Relaxed structures from a DFT study of interstitial Cu at the perfect screw dislocation in Ge (Fd-3m)

They can include metastable forms and reference structures, such as a clean host or a free molecule. Learned potentials proposed many of the starting structures, and made any amorphous part.

The defect in the dipole's cell (CuGe576, net moment 1 μB), relaxed in r2SCAN:
577
Lattice="21.2816 -19.7002 2.0054 20.7081 19.7002 -2.014 0 0 16.0607" pbc="T T T"
Ge 30.175 10.257 -1.012
Ge 27.84 9.489 -0.785
Ge 13.87 6.902 -0.655
Ge 13.876 9.361 -0.713
Ge 25.513 6.232 -0.596
Ge 16.192 10.208 -0.579
Ge 23.176 10.294 -0.578
Ge 25.49 13.594 -0.612
Ge 18.555 6.143 -0.493
Ge 20.868 6.991 -0.49
Ge 20.859 9.45 -0.527
Ge 16.19 12.669 -0.54
Ge 23.168 12.754 -0.52
Ge 18.504 13.512 -0.47
Ge 18.585 3.686 -0.353
Ge 18.48 15.97 -0.331
Ge 20.785 16.826 -0.313
Ge 20.716 19.281 -0.057
Ge 14.19 -0.474 0.046
Ge 16.447 0.382 -0.04
Ge 40.809 0.407 0.003
Ge 5.838 0.472 0.084
Ge 30.051 0.565 0.243
Ge 14.116 -2.937 0.37
Ge 5.714 2.92 0.374
Ge 36.069 3.627 0.393
Ge 28.003 -2.718 0.485
Ge 33.753 2.762 0.514
Ge 8.048 3.668 0.631
Ge 11.829 -6.293 0.743
Ge 11.838 -3.874 0.664
Ge 8.048 6.146 0.738
Ge 30.466 -6.98 0.92
Ge 31.354 6.978 0.867
Ge 31.362 9.438 0.944
Ge 30.468 -9.447 0.975
Ge 10.366 9.407 1.03
Ge 9.475 -6.983 1.078
Ge 10.365 6.942 1.101
Ge 29.001 6.292 1.197
Ge 12.701 10.19 1.25
Ge 32.78 -6.169 1.253
Ge 28.985 3.875 1.268
Ge 26.679 10.295 1.276
Ge 26.676 12.762 1.342
Ge 32.781 -3.689 1.371
Ge 7.066 -2.773 1.436
Ge 12.754 2.797 1.405
Ge 15.053 6.107 1.401
Ge 24.355 7.026 1.437
Ge 17.364 9.405 1.444
Ge 24.35 9.483 1.412
Ge 26.686 2.998 1.522
Ge 15.072 3.645 1.548
Ge 22.04 6.18 1.525
Ge 17.372 6.946 1.489
Ge 19.68 10.249 1.481
Ge 19.67 12.707 1.531
Ge 15.017 13.485 1.457
Ge 21.984 13.551 1.515
Ge 4.752 -3.638 1.56
Ge 35.112 -2.935 1.608
Ge 10.754 -0.567 1.671
Ge 19.758 2.865 1.69
Ge 22.062 3.721 1.658
Ge 21.951 16.008 1.662
Ge 26.599 0.556 1.815
Ge 34.976 -0.486 1.884
Ge 24.361 -0.357 1.949
Ge 17.538 -0.45 2.029
Ge 2.29 0.44 1.986
Ge 12.972 0.369 1.961
Ge 19.837 0.411 1.968
Ge 37.296 0.377 1.987
Ge 6.974 -0.339 2.115
Ge 20.037 -16.838 2.272
Ge 22.343 -15.984 2.295
Ge 22.236 -3.698 2.31
Ge 17.594 -2.906 2.273
Ge 24.55 -2.812 2.319
Ge 22.319 -13.526 2.433
Ge 19.96 -6.996 2.44
Ge 15.288 -3.753 2.38
Ge 37.252 2.826 2.351
Ge 4.543 3.739 2.388
Ge 17.656 -12.763 2.473
Ge 24.634 -12.687 2.513
Ge 17.649 -10.301 2.526
Ge 24.632 -10.227 2.548
Ge 19.968 -9.458 2.484
Ge 15.303 -6.21 2.521
Ge 22.28 -6.158 2.458
Ge 15.334 -13.605 2.563
Ge 26.964 -6.929 2.632
Ge 10.626 -2.891 2.61
Ge 32.534 3.632 2.648
Ge 12.988 -9.493 2.731
Ge 26.95 -9.387 2.692
Ge 12.991 -7.043 2.737
Cu 27.092 -2.5 2.684
Ge 29.351 -3.702 2.834
Ge 9.201 3.006 2.765
Ge 32.54 6.105 2.793
Ge 29.304 -6.16 2.881
Ge 30.064 0.569 2.885
Ge 9.103 0.596 3.047
Ge 30.177 10.269 3.01
Ge 8.301 -6.127 3.158
Ge 30.179 2.983 3.185
Ge 11.552 6.108 3.18
Ge 33.987 -7.056 3.254
Ge 8.317 -3.653 3.28
Ge 11.554 3.638 3.318
Ge 27.846 7.025 3.271
Ge 13.868 9.396 3.31
Ge 27.846 9.485 3.263
Ge 31.646 -2.894 3.414
Ge 25.52 6.218 3.442
Ge 13.875 6.93 3.368
Ge 16.192 10.216 3.438
Ge 23.172 10.285 3.438
Ge 25.484 13.581 3.391
Ge 18.546 6.136 3.52
Ge 20.861 6.984 3.523
Ge 20.854 9.442 3.486
Ge 16.185 12.675 3.475
Ge 23.165 12.744 3.493
Ge 18.498 13.52 3.548
Ge 36.291 -3.756 3.605
Ge 3.546 -2.835 3.629
Ge 16.262 2.82 3.614
Ge 25.537 3.764 3.556
Ge 38.595 -2.909 3.7
Ge 27.911 -0.378 3.741
Ge 23.234 2.908 3.685
Ge 18.574 3.676 3.659
Ge 18.474 15.98 3.69
Ge 20.778 16.831 3.708
Ge 38.533 -0.451 3.937
Ge 3.378 -0.391 3.983
Ge 21 -0.413 4.006
Ge 16.307 0.374 3.982
Ge 33.95 0.37 4.018
Ge 40.834 0.404 3.989
Ge 23.28 0.452 3.963
Ge 20.692 19.284 3.987
Ge 13.989 -0.489 4.096
Ge 5.636 0.459 4.066
Ge 23.52 -16.807 4.275
Ge 18.858 -16.027 4.315
Ge 18.763 -3.729 4.296
Ge 21.067 -2.868 4.279
Ge 31.726 -0.562 4.31
Ge 18.791 -6.188 4.439
Ge 14.113 -2.937 4.384
Ge 5.711 2.921 4.391
Ge 36.062 3.646 4.422
Ge 18.83 -13.567 4.459
Ge 25.807 -13.505 4.523
Ge 21.147 -12.723 4.451
Ge 21.14 -10.262 4.495
Ge 16.479 -9.489 4.549
Ge 23.46 -9.425 4.543
Ge 16.476 -7.029 4.516
Ge 23.457 -6.964 4.495
Ge 25.797 -3.686 4.492
Ge 14.161 -12.789 4.619
Ge 25.786 -6.146 4.602
Ge 11.78 -3.687 4.64
Ge 33.742 2.801 4.562
Ge 28.129 -12.693 4.701
Ge 14.163 -10.333 4.687
Ge 28.133 -10.236 4.72
Ge 11.783 -6.165 4.744
Ge 7.991 3.856 4.687
Ge 28.183 -2.813 4.83
Ge 8.003 6.276 4.771
Ge 30.487 -7.026 4.941
Ge 31.356 6.949 4.871
Ge 30.47 -9.478 4.995
Ge 31.356 9.417 4.953
Ge 9.468 -6.965 5.105
Ge 10.361 6.952 5.116
Ge 10.374 9.408 5.055
Ge 29.041 6.146 5.224
Ge 32.834 -6.306 5.255
Ge 32.863 -3.885 5.344
Ge 29.04 3.664 5.319
Ge 12.7 10.202 5.298
Ge 26.66 10.319 5.29
Ge 7.074 -2.815 5.417
Ge 15.051 6.091 5.414
Ge 24.343 9.48 5.43
Ge 26.658 12.774 5.361
Ge 12.763 2.759 5.454
Ge 22.032 6.18 5.539
Ge 17.37 6.94 5.506
Ge 24.346 7.022 5.456
Ge 17.364 9.402 5.459
Ge 19.682 10.248 5.495
Ge 19.674 12.708 5.542
Ge 15.023 13.485 5.484
Ge 21.99 13.556 5.527
Ge 4.756 -3.659 5.561
Ge 35.131 -2.939 5.621
Ge 26.709 2.907 5.553
Ge 15.079 3.624 5.567
Ge 9.07 0.549 5.688
Ge 19.751 2.865 5.701
Ge 22.056 3.721 5.67
Ge 21.962 16.016 5.674
Ge 26.834 0.449 5.816
Ge 35.181 -0.475 5.927
Ge 17.533 -0.454 5.993
Ge 6.855 -0.388 5.979
Ge 24.509 -0.378 5.972
Ge 19.815 0.409 5.956
Ge 37.439 0.379 6.007
Ge 12.852 0.325 6.125
Ge 2.286 0.437 6.055
Ge 20.043 -16.843 6.281
Ge 22.349 -15.995 6.306
Ge 22.245 -3.69 6.318
Ge 17.586 -2.909 6.278
Ge 22.324 -13.536 6.446
Ge 15.282 -3.76 6.397
Ge 24.551 -2.818 6.371
Ge 37.274 2.823 6.355
Ge 4.539 3.737 6.401
Ge 17.656 -12.754 6.492
Ge 24.64 -12.699 6.529
Ge 17.65 -10.294 6.543
Ge 19.968 -9.453 6.502
Ge 19.961 -6.994 6.458
Ge 15.301 -6.217 6.527
Ge 22.277 -6.15 6.472
Ge 15.337 -13.594 6.591
Ge 24.633 -10.242 6.566
Ge 9.201 2.872 6.632
Ge 12.979 -9.497 6.714
Ge 26.962 -9.441 6.71
Ge 12.979 -7.036 6.7
Ge 26.957 -6.981 6.659
Ge 32.506 3.636 6.699
Ge 10.626 -3.021 6.773
Ge 32.523 6.112 6.82
Ge 29.302 -6.237 6.901
Ge 29.383 -3.795 6.87
Ge 31.717 -0.627 6.956
Ge 30.173 10.251 7.018
Ge 10.724 -0.613 7.059
Ge 8.279 -6.125 7.183
Ge 11.532 6.1 7.192
Ge 27.836 7.028 7.232
Ge 27.839 9.479 7.245
Ge 33.987 -7.041 7.324
Ge 8.276 -3.656 7.328
Ge 31.693 -3.039 7.293
Ge 11.512 3.629 7.304
Ge 13.877 9.358 7.32
Ge 30.193 2.87 7.353
Ge 25.524 6.191 7.442
Ge 13.869 6.9 7.378
Ge 25.488 13.595 7.418
Ge 18.553 6.143 7.537
Ge 20.866 6.99 7.541
Ge 20.857 9.45 7.503
Ge 16.192 10.208 7.453
Ge 23.174 10.296 7.453
Ge 16.192 12.668 7.493
Ge 23.167 12.756 7.511
Ge 36.292 -3.758 7.624
Ge 3.567 -2.838 7.635
Ge 16.279 2.828 7.64
Ge 25.539 3.73 7.564
Ge 18.505 13.513 7.562
Ge 38.592 -2.906 7.729
Ge 23.227 2.897 7.691
Ge 18.584 3.686 7.677
Ge 18.482 15.971 7.703
Ge 20.785 16.829 7.719
Ge 33.847 0.32 7.881
Ge 23.276 0.439 7.931
Ge 38.53 -0.452 8.004
Ge 3.518 -0.39 8.006
Ge 20.976 -0.419 7.994
Ge 27.855 -0.411 7.966
Ge 16.444 0.382 7.989
Ge 40.811 0.409 8.032
Ge 20.716 19.283 7.974
Ge 14.188 -0.474 8.076
Ge 5.837 0.471 8.115
Ge 23.513 -16.806 8.301
Ge 18.87 -16.019 8.325
Ge 18.754 -3.725 8.309
Ge 21.06 -2.873 8.284
Ge 30.059 0.546 8.305
Ge 25.76 -3.666 8.432
Ge 14.112 -2.938 8.398
Ge 5.713 2.919 8.405
Ge 36.07 3.625 8.424
Ge 18.838 -13.563 8.47
Ge 25.809 -13.506 8.55
Ge 21.153 -12.72 8.461
Ge 21.143 -10.262 8.507
Ge 16.466 -7.029 8.532
Ge 23.453 -6.963 8.504
Ge 18.781 -6.185 8.453
Ge 33.756 2.757 8.546
Ge 14.147 -12.775 8.639
Ge 16.473 -9.489 8.566
Ge 23.461 -9.422 8.554
Ge 25.773 -6.129 8.607
Ge 28.08 -2.822 8.64
Ge 14.145 -10.306 8.701
Ge 11.835 -3.876 8.693
Ge 8.047 3.665 8.663
Ge 28.124 -12.677 8.773
Ge 28.132 -10.226 8.774
Ge 11.827 -6.296 8.773
Ge 8.049 6.142 8.773
Ge 31.35 6.971 8.898
Ge 30.477 -9.48 9.024
Ge 30.488 -7.024 8.972
Ge 31.358 9.432 8.974
Ge 9.473 -6.987 9.108
Ge 10.366 6.935 9.143
Ge 10.371 9.398 9.076
Ge 28.996 6.277 9.227
Ge 32.794 -6.185 9.289
Ge 28.985 3.856 9.299
Ge 12.704 10.185 9.286
Ge 26.678 10.293 9.304
Ge 32.818 -3.705 9.414
Ge 12.754 2.795 9.437
Ge 15.053 6.106 9.433
Ge 24.35 9.479 9.437
Ge 26.676 12.761 9.37
Ge 7.065 -2.773 9.466
Ge 17.371 6.946 9.52
Ge 24.356 7.02 9.458
Ge 17.365 9.405 9.476
Ge 19.68 10.25 9.511
Ge 15.02 13.483 9.492
Ge 21.982 13.555 9.545
Ge 4.751 -3.638 9.591
Ge 35.136 -2.938 9.646
Ge 26.705 2.917 9.577
Ge 15.07 3.645 9.579
Ge 22.041 6.176 9.552
Ge 19.67 12.708 9.562
Ge 10.753 -0.567 9.701
Ge 19.757 2.863 9.718
Ge 22.062 3.716 9.683
Ge 21.951 16.011 9.694
Ge 34.988 -0.488 9.913
Ge 26.633 0.447 9.882
Ge 24.373 -0.396 9.997
Ge 2.291 0.442 10.017
Ge 12.97 0.368 9.992
Ge 19.834 0.408 9.995
Ge 37.304 0.378 10.017
Ge 17.535 -0.451 10.056
Ge 6.973 -0.34 10.145
Ge 20.038 -16.836 10.302
Ge 22.344 -15.983 10.326
Ge 22.235 -3.697 10.327
Ge 17.587 -2.908 10.298
Ge 15.282 -3.755 10.407
Ge 24.541 -2.842 10.362
Ge 37.256 2.827 10.381
Ge 4.544 3.741 10.418
Ge 22.32 -13.524 10.463
Ge 17.655 -12.764 10.503
Ge 24.635 -12.686 10.544
Ge 19.965 -9.46 10.514
Ge 19.954 -7 10.469
Ge 22.268 -6.155 10.482
Ge 15.334 -13.606 10.593
Ge 17.647 -10.303 10.556
Ge 24.635 -10.225 10.58
Ge 15.301 -6.212 10.55
Ge 10.626 -2.892 10.64
Ge 26.952 -9.383 10.727
Ge 26.96 -6.924 10.666
Ge 32.545 3.641 10.681
Ge 12.985 -9.496 10.76
Ge 12.988 -7.046 10.767
Ge 29.319 -3.66 10.771
Ge 9.202 3.004 10.796
Ge 32.544 6.111 10.825
Ge 29.299 -6.135 10.886
Ge 30.093 0.593 10.945
Ge 30.177 10.269 11.039
Ge 9.103 0.595 11.078
Ge 8.301 -6.129 11.187
Ge 30.193 3.004 11.223
Ge 11.555 6.103 11.216
Ge 33.991 -7.062 11.293
Ge 8.317 -3.654 11.309
Ge 27.845 7.025 11.297
Ge 13.871 9.394 11.344
Ge 27.845 9.485 11.29
Ge 31.631 -2.901 11.419
Ge 11.555 3.635 11.352
Ge 13.876 6.929 11.401
Ge 25.486 13.582 11.419
Ge 18.546 6.135 11.548
Ge 25.519 6.216 11.461
Ge 20.861 6.985 11.549
Ge 20.855 9.443 11.513
Ge 16.194 10.215 11.47
Ge 23.171 10.289 11.461
Ge 16.186 12.674 11.509
Ge 23.166 12.747 11.519
Ge 36.297 -3.759 11.647
Ge 16.262 2.819 11.643
Ge 25.531 3.761 11.569
Ge 18.499 13.521 11.58
Ge 38.599 -2.908 11.737
Ge 3.547 -2.833 11.66
Ge 23.229 2.906 11.711
Ge 18.572 3.676 11.687
Ge 18.477 15.98 11.724
Ge 20.78 16.832 11.741
Ge 27.956 -0.34 11.85
Ge 3.378 -0.39 12.014
Ge 20.995 -0.415 12.032
Ge 38.535 -0.45 11.969
Ge 16.305 0.373 12.01
Ge 33.966 0.373 12.044
Ge 40.836 0.406 12.02
Ge 23.274 0.452 11.984
Ge 20.693 19.285 12.019
Ge 13.988 -0.491 12.126
Ge 5.637 0.46 12.096
Ge 23.52 -16.805 12.305
Ge 18.861 -16.025 12.345
Ge 18.753 -3.73 12.321
Ge 21.052 -2.87 12.291
Ge 31.75 -0.568 12.328
Ge 25.745 -3.636 12.44
Ge 14.114 -2.938 12.415
Ge 5.712 2.923 12.421
Ge 18.832 -13.564 12.489
Ge 21.149 -12.719 12.481
Ge 21.141 -10.258 12.524
Ge 16.475 -7.029 12.546
Ge 23.454 -6.952 12.517
Ge 18.789 -6.188 12.468
Ge 36.067 3.648 12.453
Ge 25.808 -13.502 12.554
Ge 14.165 -12.786 12.65
Ge 16.479 -9.488 12.579
Ge 23.461 -9.415 12.571
Ge 25.774 -6.104 12.621
Ge 28.058 -2.762 12.605
Ge 33.748 2.803 12.593
Ge 28.13 -12.689 12.733
Ge 14.164 -10.33 12.718
Ge 11.78 -3.687 12.671
Ge 7.992 3.858 12.717
Ge 28.132 -10.231 12.751
Ge 11.783 -6.166 12.774
Ge 8.004 6.277 12.8
Ge 31.359 6.957 12.901
Ge 30.461 -9.45 13.021
Ge 30.47 -6.986 12.965
Ge 31.358 9.423 12.983
Ge 9.468 -6.965 13.135
Ge 10.359 6.963 13.141
Ge 10.369 9.424 13.078
Ge 32.826 -6.299 13.283
Ge 29.042 6.162 13.255
Ge 12.697 10.209 13.327
Ge 26.661 10.321 13.318
Ge 32.833 -3.878 13.371
Ge 7.076 -2.815 13.447
Ge 29.041 3.685 13.351
Ge 15.053 6.09 13.445
Ge 26.66 12.776 13.39
Ge 12.767 2.755 13.484
Ge 17.372 6.939 13.536
Ge 24.342 7.034 13.472
Ge 17.367 9.401 13.49
Ge 24.342 9.489 13.452
Ge 19.684 10.247 13.525
Ge 15.017 13.487 13.513
Ge 4.758 -3.658 13.591
Ge 35.112 -2.937 13.648
Ge 26.696 2.965 13.581
Ge 15.081 3.622 13.598
Ge 22.031 6.185 13.565
Ge 19.676 12.707 13.572
Ge 21.992 13.555 13.556
Ge 9.072 0.55 13.719
Ge 19.748 2.867 13.728
Ge 22.051 3.728 13.692
Ge 21.965 16.015 13.704
Ge 26.803 0.528 13.843
Ge 17.53 -0.454 14.021
Ge 35.182 -0.473 13.961
Ge 6.856 -0.387 14.009
Ge 24.496 -0.36 13.996
Ge 19.809 0.411 13.981
Ge 37.441 0.379 14.039
Ge 2.287 0.439 14.086
Ge 12.855 0.323 14.157
Ge 20.045 -16.84 14.312
Ge 22.351 -15.992 14.337
Ge 22.222 -3.683 14.333
Ge 17.589 -2.907 14.309
Ge 24.515 -2.807 14.349
Ge 15.285 -3.759 14.429
Ge 37.275 2.823 14.387
Ge 4.54 3.74 14.431
Ge 22.326 -13.532 14.477
Ge 17.658 -12.753 14.522
Ge 19.969 -9.451 14.532
Ge 19.961 -6.991 14.488
Ge 22.276 -6.143 14.498
Ge 15.339 -13.592 14.621
Ge 24.642 -12.691 14.559
Ge 17.651 -10.293 14.573
Ge 24.633 -10.232 14.594
Ge 15.303 -6.216 14.558
Ge 12.981 -9.493 14.744
Ge 26.96 -9.419 14.734
Ge 12.981 -7.034 14.731
Ge 26.951 -6.952 14.671
Ge 29.293 -3.67 14.748
Ge 9.203 2.872 14.662
Ge 32.51 3.646 14.726
Ge 10.628 -3.02 14.804
Ge 32.526 6.12 14.849
Ge 29.274 -6.143 14.905
Ge 31.716 -0.61 14.966
Ge 10.726 -0.612 15.09
Ge 8.28 -6.123 15.213
Ge 11.532 6.103 15.216
Ge 31.635 -3.016 15.3
Ge 11.514 3.631 15.33
Ge 27.836 7.04 15.263
Ge 33.979 -7.033 15.354
Ge 8.278 -3.655 15.358
Ge 30.196 2.892 15.381
Ge 25.515 3.786 15.581
Ge 36.279 -3.756 15.651
Ge 3.57 -2.838 15.665
Ge 16.282 2.828 15.67
Ge 23.218 2.919 15.715
Ge 38.583 -2.907 15.758
Ge 33.843 0.326 15.91
Ge 23.261 0.464 15.947
Ge 38.527 -0.453 16.037
Ge 3.519 -0.39 16.036
Ge 20.969 -0.409 16.02
Ge 27.811 -0.306 15.957
Ge 23.514 -16.804 16.332
Ge 18.76 -3.721 16.343
Ge 21.067 -2.862 16.315
Ge 18.871 -16.019 16.356
Ge 25.705 -3.657 16.398
Ge 18.839 -13.562 16.501
Ge 21.153 -12.718 16.492
Ge 21.143 -10.26 16.537
Ge 23.454 -6.958 16.532
Ge 18.786 -6.182 16.484
Ge 25.81 -13.502 16.578
Ge 16.475 -9.486 16.597
Ge 23.46 -9.418 16.584
Ge 16.469 -7.026 16.563
Ge 25.774 -6.121 16.633
Ge 14.15 -12.77 16.669
Ge 14.148 -10.302 16.731
Ge 28.124 -12.669 16.799
Ge 28.13 -10.216 16.795
